Relaxed structures: amorphous Si68H20N12 at 2.154 g/cm³

A learned potential made each cell by melting and quenching, and DFT then relaxed it at 0 K.

A cell of the glass, at a fixed density (H24N14Si80), relaxed in r2SCAN+rVV10:
118
Lattice="12.3898 0 0 0 12.3898 0 0 0 12.3898" pbc="T T T"
H 8.399 12.193 0.193
Si 4.966 6.333 0.293
Si 10.178 8.453 0.443
Si 4.784 2.548 0.592
Si 7.127 2.675 0.59
Si 3.589 4.559 0.876
Si 11.507 6.652 0.867
Si 10.534 4.547 0.964
Si 7.524 0.417 1.236
Si 7.156 6.498 1.194
Si 10.571 10.577 1.331
Si 5.349 11.966 1.306
Si 3.996 8.21 1.355
Si 2.05 9.488 1.481
Si 11.49 2.146 1.559
Si 1.101 0.95 1.724
Si 8.236 4.428 1.785
N 11.828 3.849 2.014
N 0.299 6.508 2.128
Si 5.416 9.805 2.182
H 3.939 7.361 2.602
Si 4.654 1.412 2.671
Si 7.204 8.331 2.671
Si 0.497 4.927 2.905
Si 0.973 7.922 2.911
Si 1.472 11.31 2.914
Si 2.881 4.456 3.047
Si 9.047 9.765 2.983
Si 12.045 9.83 2.955
Si 2.503 2.151 3.184
Si 9.978 1.382 3.256
Si 8.424 11.995 3.256
Si 8.318 3.045 3.688
H 10.671 6.927 3.852
Si 5.237 4.868 4.1
H 9.639 9.206 4.219
Si 6.195 2.093 4.282
Si 4.932 10.744 4.263
Si 6.654 6.872 4.476
N 0.006 5.108 4.558
H 11.388 10.474 4.583
Si 2.554 7.668 4.71
Si 6.688 12.229 4.755
Si 2.74 11.383 4.865
Si 11.162 6.196 5.051
Si 11.23 1.952 5.204
Si 1.277 2.16 5.22
Si 4.654 8.822 5.476
Si 9.519 3.629 5.621
H 9.28 7.803 5.708
Si 0.962 4.373 5.845
N 9.824 5.348 5.761
N 6.011 7.848 5.813
Si 8.563 6.515 5.912
H 11.714 7.163 6.035
Si 2.21 9.48 6.102
Si 10.989 10.563 6.082
H 9.799 9.706 6.294
Si 5.777 3.058 6.366
Si 4.779 5.104 6.397
Si 2.596 5.978 6.424
Si 2.17 0.487 6.612
Si 10.827 0.382 6.87
N 3.772 9.16 6.942
H 7.719 10.134 6.881
Si 7.24 11.542 6.855
H 0.05 4.168 7
Si 6.139 6.833 7.213
Si 8 2.936 7.3
Si 0.394 9.902 7.436
N 7.813 6.549 7.483
H 5.952 11.58 7.607
Si 8.688 0.713 7.761
N 2.539 6.823 7.94
H 0.013 5.774 8.132
Si 0.371 12.191 8.08
Si 3.776 8.056 8.237
H 4.398 2.127 8.406
Si 3.542 0.893 8.542
N 0.169 8.499 8.451
N 5.398 7.575 8.567
H 4.224 4.982 8.736
H 10.124 9.423 8.943
Si 8.597 6.28 9.018
N 10.271 6.766 9.076
Si 1.516 7.582 9.119
H 2.038 10.929 9.128
Si 8.682 3.943 9.288
Si 11.519 5.494 9.307
Si 11.044 8.306 9.291
H 7.228 10.012 9.322
Si 10.976 3.222 9.376
H 0.978 2.476 9.538
N 2.906 8.578 9.598
Si 1.481 1.09 9.733
Si 4.629 11.754 9.988
Si 8.538 0.356 10.058
Si 4.232 4.834 10.21
N 7.708 7.192 10.218
Si 5.983 7.433 10.181
Si 2.842 10.19 10.159
Si 6.866 11.103 10.271
H 4.959 3.553 10.467
H 9.779 12.049 10.534
N 5.089 6.17 10.946
Si 0.599 6.415 10.947
H 5.684 8.64 10.982
Si 8.39 2.472 11.076
H 1.444 3.473 11.299
Si 2.2 4.748 11.419
Si 12.003 8.61 11.411
H 9.409 5.865 11.585
H 6.915 10.495 11.635
Si 10.589 2.848 11.765
Si 8.523 7.067 11.778
Si 1.276 10.307 11.859
Si 1.706 0.275 11.963
Si 4.073 0.478 11.966

A cell of the glass, at a fixed density (H22N14Si77), relaxed in r2SCAN+rVV10:
113
Lattice="12.2436 0 0 0 12.2436 0 0 0 12.2436" pbc="T T T"
Si 7.114 0.764 0.012
H 4.73 3.157 0.135
Si 10.341 10.051 0.056
H 9.946 11.466 0.066
H 12.027 0.186 0.24
H 2.131 1.553 0.218
N 2.038 11.223 0.205
H 7.945 11.802 0.242
Si 8.359 4.442 0.305
Si 4.442 4.617 0.265
H 5.717 0.403 0.391
Si 2.326 9.502 0.498
Si 10.438 5.566 0.614
Si 7.934 8.336 0.597
Si 6.478 5.781 0.878
Si 2.335 0.412 1.168
H 7.152 9.341 1.35
H 10.45 0.57 1.411
Si 7.759 2.512 1.5
Si 4.302 8.816 1.594
H 3.731 0.485 1.661
Si 9.532 7.283 1.924
Si 2.837 4.896 1.964
H 6.459 2.947 2.123
Si 0.903 8.796 2.185
Si 10.819 9.194 2.198
Si 1.079 6.455 2.316
H 6.725 11.222 2.267
Si 11.739 4.728 2.355
Si 3.829 6.831 2.819
Si 10.731 0.582 2.872
Si 0.861 1.01 2.947
Si 1.268 3.354 3.084
Si 6.355 6.362 3.304
Si 9.18 2.276 3.374
Si 3.428 9.824 3.517
Si 7.404 10.723 3.49
H 3.615 11.303 3.451
N 1.713 9.444 3.621
Si 9.779 10.75 3.615
Si 8.642 6.104 3.687
Si 10.087 4.353 3.948
H 1.356 0.499 4.245
Si 6.705 8.587 4.323
H 3.845 0.992 4.543
Si 1.189 6.492 4.698
H 12.07 10.529 4.869
Si 3.547 6.844 5.149
N 0.035 7.802 5.081
Si 0.76 9.399 5.05
Si 7.926 1.987 5.314
Si 0.959 4.174 5.336
H 2.267 11.69 5.301
Si 6.855 12.097 5.324
Si 5.511 5.467 5.43
Si 4.555 8.95 5.374
Si 8.548 7.515 5.475
Si 4.828 1.003 5.663
Si 5.929 3.124 5.909
Si 9.845 10.614 5.985
Si 10.947 4.133 6.121
Si 10.835 7.804 6.088
N 1.625 9.624 6.536
Si 2.055 11.328 6.721
H 1.365 1.742 6.761
N 10.87 9.418 6.766
Si 10.675 0.399 6.853
Si 9.539 2.408 6.934
Si 7.664 10.583 6.937
Si 7.007 6.604 7.006
H 6.209 3.217 7.383
Si 2.184 4.158 7.357
Si 0.61 0.656 7.481
Si 11.184 6.016 7.516
Si 4.462 9.72 7.604
Si 4.121 12.084 7.587
Si 1.651 8.582 7.918
Si 1.255 6.226 8.002
Si 6.497 8.758 7.961
Si 10.988 9.55 8.491
N 3.18 9.016 8.606
Si 3.859 3.656 8.959
N 0.317 8.98 8.988
Si 10.296 11.74 8.954
Si 8.057 11.371 9.073
Si 8.874 2.392 9.185
Si 7.661 5.916 9.175
N 9.728 8.547 9.157
Si 4.704 1.396 9.329
Si 9.909 6.798 9.341
Si 1.579 3.289 9.495
N 6.859 8.667 9.706
Si 0.648 1.153 9.787
Si 7.045 1.032 9.873
Si 8.426 9.339 10.034
Si 3.576 8.632 10.246
Si 10.633 1.362 10.285
Si 7.758 4.002 10.343
Si 1.304 5.493 10.26
N 4.491 7.127 10.346
H 6.343 3.524 10.495
Si 3.685 5.557 10.501
Si 6.248 7.246 10.482
H 4.062 0.986 10.617
Si 0.415 8.704 10.708
H 4.474 9.689 10.757
Si 11.592 6.569 11.065
N 2.095 8.716 11.175
N 11.869 10.101 11.387
Si 0.573 11.597 11.546
H 10.304 1.328 11.738
N 8.936 9.173 11.679
N 6.768 7.228 12.143

A cell of the glass, at a fixed density (H24N14Si80), relaxed in r2SCAN+rVV10:
118
Lattice="12.3898 0 0 0 12.3898 0 0 0 12.3898" pbc="T T T"
Si 10.283 7.013 0.143
H 9.053 1.179 0.187
Si 10.501 10.81 0.347
H 4.801 12.363 0.376
Si 6.388 7.802 0.474
Si 10.407 0.719 0.601
Si 10.128 4.835 0.807
Si 4.34 11.013 0.817
Si 0.748 4.094 0.936
N 2.021 5.308 1.152
Si 5.986 5.543 1.272
Si 2.031 10.871 1.45
H 7.113 1.866 1.617
H 1.211 2.832 1.562
N 11.603 4.496 1.706
Si 1.972 8.565 1.675
Si 8.14 4.776 2.071
Si 9.312 9.774 2.062
Si 10.44 7.799 2.298
Si 7.222 8.751 2.418
Si 8.061 2.463 2.603
Si 2.433 5.992 2.751
N 3.027 7.689 2.823
Si 5.469 10.236 2.765
Si 9.975 1.139 2.946
H 4.603 1.91 2.897
Si 0.241 7.678 2.992
Si 11.93 4.836 3.393
Si 4.534 5.103 3.371
N 0.805 6.045 3.436
Si 9.194 6.284 3.545
Si 1.383 11.818 3.488
H 6.376 0.645 3.558
H 1.43 0.92 3.573
Si 9.659 11.307 3.703
Si 3.886 8.867 3.837
Si 4.839 2.911 3.98
H 0.126 3.606 3.962
N 10.471 5.21 4.25
Si 6.127 11.841 4.408
Si 11.846 10.922 4.454
Si 7.107 2.785 4.637
Si 0.082 8.739 5.009
Si 2.753 10.703 5.032
Si 10.452 2.004 5.108
H 1.884 4.255 5.236
Si 9.822 4.11 5.431
Si 8.12 11.074 5.433
H 7.073 1.572 5.486
N 8.052 4.037 5.455
Si 5.172 5.776 5.63
Si 8.592 7.222 5.567
Si 5.052 8.097 5.695
Si 4.353 12.147 5.947
Si 3.884 2.107 5.974
Si 7.217 8.977 6.005
Si 10.784 7.739 6.246
Si 12.375 1.874 6.394
Si 1.877 3.355 6.429
Si 7.371 5.362 6.357
Si 11.878 11.96 6.508
Si 1.749 9.3 6.604
H 4.926 2.52 6.971
Si 9.111 1.632 7.104
N 10.382 4.478 7.074
Si 9.545 11.831 7.237
H 7.644 1.875 7.285
Si 11.439 5.83 7.432
Si 3.699 8.439 7.563
Si 3.995 5.033 7.694
H 2.242 12.082 7.996
H 6.594 12.16 8.111
Si 1.311 5.129 8.195
Si 10.772 8.969 8.238
Si 5.145 11.748 8.167
Si 0.832 11.691 8.345
Si 9.937 3.369 8.371
Si 7.242 8.969 8.352
H 6.341 2.181 8.617
Si 0.598 9.498 8.642
Si 0.035 2.007 8.72
Si 7.391 5.068 8.719
Si 3.023 6.705 8.911
Si 9.039 10.354 8.92
H 3.212 1.918 8.95
H 1.338 2.658 9.03
Si 5.087 9.602 9.181
N 8.613 3.945 9.334
Si 10.512 6.914 9.251
N 5.75 2.351 9.443
Si 8.163 7.113 9.431
N 0.177 0.452 9.47
Si 4.357 1.134 9.46
N 11.203 2.964 9.492
Si 5.307 4.218 9.499
H 6.372 2.166 10.241
Si 1.037 5.131 10.592
Si 0.989 8.846 10.811
H 4.168 0.864 10.9
Si 8.483 3.757 11.047
Si 11.997 7.001 11.006
Si 0.439 0.409 11.185
Si 11.374 2.984 11.217
Si 8.835 10.237 11.227
H 7.683 2.535 11.372
H 1.753 1.055 11.482
H 7.726 4.929 11.541
N 0.402 3.859 11.633
Si 8.334 7.918 11.593
Si 4.815 9.226 11.636
H 7.652 11.071 11.631
Si 4.753 4.477 11.838
N 11.571 1.401 11.893
N 9.98 3.708 11.867
Si 2.837 8.033 11.905
Si 2.794 5.728 11.989
Si 0.371 10.68 12.144
H 4.347 3.078 12.208

A cell of the glass, at a fixed density (H24N14Si81), relaxed in r2SCAN+rVV10:
119
Lattice="12.4366 0 0 0 12.4366 0 0 0 12.4366" pbc="T T T"
Si 4.008 2.771 0.029
Si 9.353 0.042 0.062
Si 0.222 5.211 0.153
Si 1.257 12.095 0.169
Si 7.095 12.283 0.259
Si 5.729 8.577 0.425
Si 4.061 5.015 0.65
Si 8.976 6.423 0.662
Si 10.519 1.943 0.882
Si 8.269 4.181 0.907
H 4.64 2.057 1.167
Si 11.189 6.755 1.23
Si 11.622 9.145 1.196
Si 4.548 10.328 1.566
N 9.387 3.063 1.722
Si 10.05 10.851 1.693
Si 1.921 5.325 1.772
Si 6.095 4.82 1.891
Si 6.131 7.137 2.247
Si 2.292 7.611 2.153
Si 5.98 12.054 2.252
Si 11.429 0.252 2.388
Si 1.298 12.407 2.543
H 5.198 0.802 2.712
Si 8.306 7.562 2.742
Si 0.859 9.296 2.865
H 3.913 2.932 3.214
H 7.53 2.163 3.38
Si 8.939 2.637 3.377
Si 8.748 9.824 3.36
N 1.537 10.812 3.43
Si 11.364 6.342 3.524
Si 4.233 7.538 3.543
Si 4.983 3.839 3.717
Si 0.583 4.627 3.688
Si 4.581 9.831 3.904
Si 10.468 1.144 4.249
Si 6.748 10.858 4.165
Si 12.113 8.326 4.529
H 5.85 3.037 4.623
Si 9.248 6.409 4.565
Si 2.621 10.786 4.825
Si 11.96 2.807 4.99
Si 4.156 5.634 4.964
Si 9.239 4.159 5.176
H 5.047 0.668 5.25
Si 10.389 9.822 5.266
H 6.666 7.196 5.403
Si 1.855 5.349 5.537
N 2.566 12.404 5.48
H 7.007 1.205 5.611
H 12.419 12.069 5.821
N 10.857 3.847 5.901
Si 9.637 12.1 5.862
Si 3.9 0.84 6.143
N 0.744 2.134 6.065
Si 7.295 12.205 6.053
Si 1.105 0.439 6.328
N 3.448 2.51 6.289
H 7.58 2.826 6.258
N 8.115 3.679 6.413
Si 5.856 6.466 6.429
Si 0.772 7.319 6.352
Si 9.38 7.954 6.364
H 4.25 3.058 6.597
Si 1.941 3.28 6.604
Si 2.415 8.969 6.675
H 10.308 0.032 7.148
Si 7.978 9.705 7.095
Si 4.37 7.948 7.49
Si 10.782 3.692 7.633
N 6.983 5.9 7.687
Si 11.269 9.93 7.709
N 4.303 0.338 7.769
Si 11.253 7.586 7.751
Si 7.978 4.511 7.913
N 1.469 0.008 7.967
H 10.405 2.297 7.976
Si 6.005 12.432 8.172
N 1.762 3.551 8.318
N 9.656 4.813 8.349
Si 6.216 8.981 8.343
H 6.631 1.238 8.716
Si 0.586 11.134 8.73
H 4.338 3.187 8.814
Si 2.959 0.19 8.923
Si 9.347 10.473 8.885
Si 0.274 4.1 8.957
Si 2.061 9.38 8.971
N 7.297 3.686 9.233
H 3.84 5.307 9.178
Si 6.714 6.846 9.184
H 6.3 3.55 9.333
Si 3.001 3.117 9.435
Si 10.311 6.106 9.37
Si 4.418 6.644 9.476
H 9.825 1.288 9.723
H 7.814 2.979 9.738
Si 5.895 10.689 9.797
N 2.671 1.527 10.012
Si 3.588 10.725 10.132
H 12.191 3.134 10.314
Si 9.962 12.336 10.256
Si 0.038 5.903 10.378
Si 0.797 8.091 10.484
H 2.844 4.028 10.592
Si 8.585 6.963 10.732
Si 9.181 9.202 10.813
Si 12.133 11.631 10.797
H 4.945 2.608 11.31
Si 11.503 9.455 11.353
Si 2.09 1.628 11.695
Si 4.196 7.075 11.75
Si 7.172 10.125 11.719
H 6.309 0.725 11.776
H 8.05 3.63 11.974
Si 12.364 2.902 12.083
Si 2.314 8.253 12.314
Si 2.899 10.506 12.336

A cell of the glass, at a fixed density (H22N14Si77), relaxed in r2SCAN+rVV10:
113
Lattice="12.2436 0 0 0 12.2436 0 0 0 12.2436" pbc="T T T"
Si 4.348 8.607 0.051
Si 7.844 5.592 0.209
N 10.893 11.366 0.436
Si 10.652 0.876 0.471
Si 1.686 1.403 0.625
Si 3.03 3.288 0.573
Si 1.879 5.345 0.819
Si 5.355 3.579 0.902
Si 9.657 10.217 0.858
N 10.37 8.64 0.977
Si 4.14 10.716 1.019
N 10.821 4.153 1.086
Si 11.82 5.564 1.092
Si 6.654 1.54 1.154
Si 6.407 5.405 2.035
Si 4.915 7.245 2.037
N 11.085 1.491 2.051
H 8.977 10.549 2.13
Si 10.207 7.734 2.439
Si 10.696 3.112 2.455
N 11.384 6.448 2.533
H 8.831 7.156 2.504
Si 0.482 1.057 2.581
H 1.48 8.892 2.667
Si 2.985 6.009 2.799
H 9.305 3.183 2.975
Si 3.105 3.694 3.128
H 11.265 10.622 3.079
Si 6.903 0.89 3.44
Si 3.929 10.595 3.375
N 11.828 3.791 3.598
H 10.337 8.654 3.588
Si 0.156 11.32 3.725
Si 5.363 8.764 3.865
Si 1.802 9.718 3.891
Si 1.055 2.826 4.002
Si 11.371 5.44 3.987
H 9.699 11.553 3.972
Si 7.215 5.004 4.226
Si 4.758 0.374 4.276
Si 6.696 2.82 4.743
Si 8.402 11.701 4.665
Si 4.382 2.713 4.756
Si 9.282 5.73 5.029
H 0.106 5.826 5.012
Si 7.317 9.584 5.048
Si 2.391 6.295 5.062
H 11.861 8.051 5.075
H 11.915 11.782 5.057
H 10.422 2.557 5.281
Si 1.055 8.118 5.481
Si 4.372 7.466 5.618
Si 6.346 6.262 6.035
Si 8.315 7.67 5.966
Si 1.676 1.735 6.273
Si 5.196 0.118 6.542
Si 8.783 0.57 6.813
Si 10.223 2.535 6.764
N 2.705 10.376 6.85
H 11.775 11.091 6.771
Si 6.805 1.837 6.867
Si 3.48 3.092 6.924
Si 1.806 4.858 6.983
Si 6.067 10.257 6.952
Si 4.033 9.211 7.115
Si 9.362 4.71 7.168
Si 2.912 12.1 7.229
N 1.059 8.233 7.255
Si 0.212 3.026 7.542
N 0.055 10.945 7.623
Si 1.338 9.846 7.785
Si 7.108 5.116 7.932
Si 9.412 8.042 8.026
H 10.247 9.272 7.953
Si 0.884 6.774 8.226
Si 10.777 6.139 8.431
H 11.807 11.291 8.437
H 3.909 8.643 8.492
Si 4.411 2.144 8.982
Si 6.558 3.071 9.002
Si 8.581 11.851 8.972
H 8.405 8.264 9.103
Si 6.593 10.571 9.2
H 9.55 2.473 9.377
N 1.898 9.991 9.412
H 9.848 11.272 9.525
Si 6.09 6.493 9.58
Si 2.688 11.557 9.685
N 1.38 7.187 9.845
Si 8.328 1.75 9.886
Si 0.522 3.34 9.908
Si 4.976 12.158 9.907
Si 4.118 5.381 10.008
Si 2.944 3.37 10.35
Si 11.059 5.161 10.561
Si 1.538 8.784 10.551
H 10.019 8.242 10.66
Si 6.142 8.651 10.657
Si 0.098 1.283 11.106
Si 6.185 4.571 11.112
Si 2.498 6.573 11.104
N 0.057 9.255 11.345
H 7.354 8.574 11.518
N 2.8 8.228 11.605
Si 11.031 8.084 11.722
N 11.396 6.392 11.848
Si 0.061 10.962 11.755
H 8.658 10.247 12.005
Si 2.336 11.65 12.047
Si 9.575 4.072 12.097
H 8.294 6.97 12.133
Si 8.635 1.912 12.173
Si 5.666 12.072 12.184

A cell of the glass, at a fixed density (H24N14Si80), relaxed in r2SCAN+rVV10:
118
Lattice="12.3898 0 0 0 12.3898 0 0 0 12.3898" pbc="T T T"
Si 0.74 0.863 0.054
H 0.636 6.791 0.071
Si 6.511 4.025 0.165
Si 6.522 12.365 0.242
Si 4.359 4.876 0.7
Si 10.919 0.356 0.77
H 10.419 8.331 0.868
H 12.286 5.1 1.022
H 8.381 6.587 0.968
Si 3.684 7.267 1.072
Si 4.786 11 1.13
Si 1.329 7.53 1.172
H 7.896 8.963 1.249
Si 7.05 2.008 1.275
Si 9.42 2.158 1.253
N 11.602 4.382 1.256
Si 0.944 9.856 1.385
Si 2.199 1.858 1.56
Si 3.912 0.51 2.337
H 6.462 5.874 2.322
Si 10.402 8.858 2.262
Si 11.411 10.948 2.265
Si 4.418 9.11 2.523
Si 11.628 3.898 2.93
Si 4.696 4.392 2.917
H 9.105 8.514 2.893
H 11.44 8.104 3.015
Si 5.497 2.133 3.13
N 5.972 5.585 3.166
Si 1.22 6.589 3.282
Si 2.311 9.825 3.285
Si 9.697 2.805 3.513
Si 1.346 2.926 3.49
H 7.979 10.588 3.597
H 8.741 12.344 3.671
Si 2.66 4.854 3.981
Si 11.663 5.787 4.177
Si 2.964 11.829 4.185
Si 11.88 12.06 4.349
Si 9.784 0.686 4.446
Si 6.806 5.703 4.671
Si 5.116 9.712 4.706
Si 7.4 9.918 4.778
Si 1.725 8.185 4.91
Si 1.398 1.122 5.002
Si 8.053 3.721 5.047
Si 8.028 7.715 5.243
N 4.298 11.205 5.168
Si 6.316 2.185 5.347
Si 10.319 7.191 5.461
H 4.793 8.616 5.661
Si 2.968 6.309 5.849
N 6.446 0.603 6.083
N 9.243 0.753 6.096
Si 12.153 4.673 6.132
Si 12.142 8.571 6.25
N 7.892 10.623 6.317
Si 5.16 5.692 6.368
Si 11.876 10.888 6.438
Si 4.858 12.305 6.393
Si 3.225 1.621 6.544
Si 12.286 2.37 6.531
Si 4.786 3.383 6.747
Si 7.897 12.306 6.725
N 7.525 7.952 6.939
H 10.557 11.091 7.1
Si 10.153 1.796 7.165
Si 8.974 3.793 7.205
Si 10.314 5.623 7.2
Si 1.344 5.691 7.43
Si 7.847 9.502 7.638
H 4.951 11.572 7.676
Si 6.726 6.692 7.805
H 4.405 8.846 7.916
H 7.684 5.634 8.201
H 2.076 10.46 8.211
Si 0.244 7.538 8.328
Si 0.957 11.459 8.257
H 9.132 9.553 8.37
N 8.01 0.061 8.474
Si 2.178 1.116 8.588
Si 0.683 2.903 8.685
N 1.509 4.499 8.699
N 6.594 10.005 8.749
Si 4.758 3.176 9.095
Si 5.303 8.91 9.095
Si 9.268 1.1 9.227
N 6.147 7.399 9.249
H 1.129 8.409 9.162
Si 10.642 6.621 9.265
H 9.663 7.738 9.377
Si 8.503 3.39 9.479
Si 7.002 11.492 9.529
H 3.811 4.431 9.726
Si 2.333 4.919 10.117
H 2.039 7.211 10.138
H 11.608 9.43 10.062
Si 12.139 10.816 10.211
Si 6.455 4.072 10.266
Si 3.639 1.63 10.357
N 2.778 6.55 10.392
N 4.305 9.045 10.533
Si 6.129 6.38 10.662
Si 5.175 12.367 10.685
Si 9.705 5.018 10.799
Si 0.269 2.766 11.036
Si 10.305 12.158 10.954
Si 4.093 7.415 11.223
N 1.661 3.909 11.335
Si 3.838 10.555 11.361
H 8.795 8.155 11.495
Si 8.241 11.241 11.474
H 6.477 8.803 11.769
Si 1.497 11.047 11.81
Si 7.928 5.845 12.139
Si 2.985 3.145 12.216
Si 7.872 9.105 12.166
Si 10.807 3.627 12.306
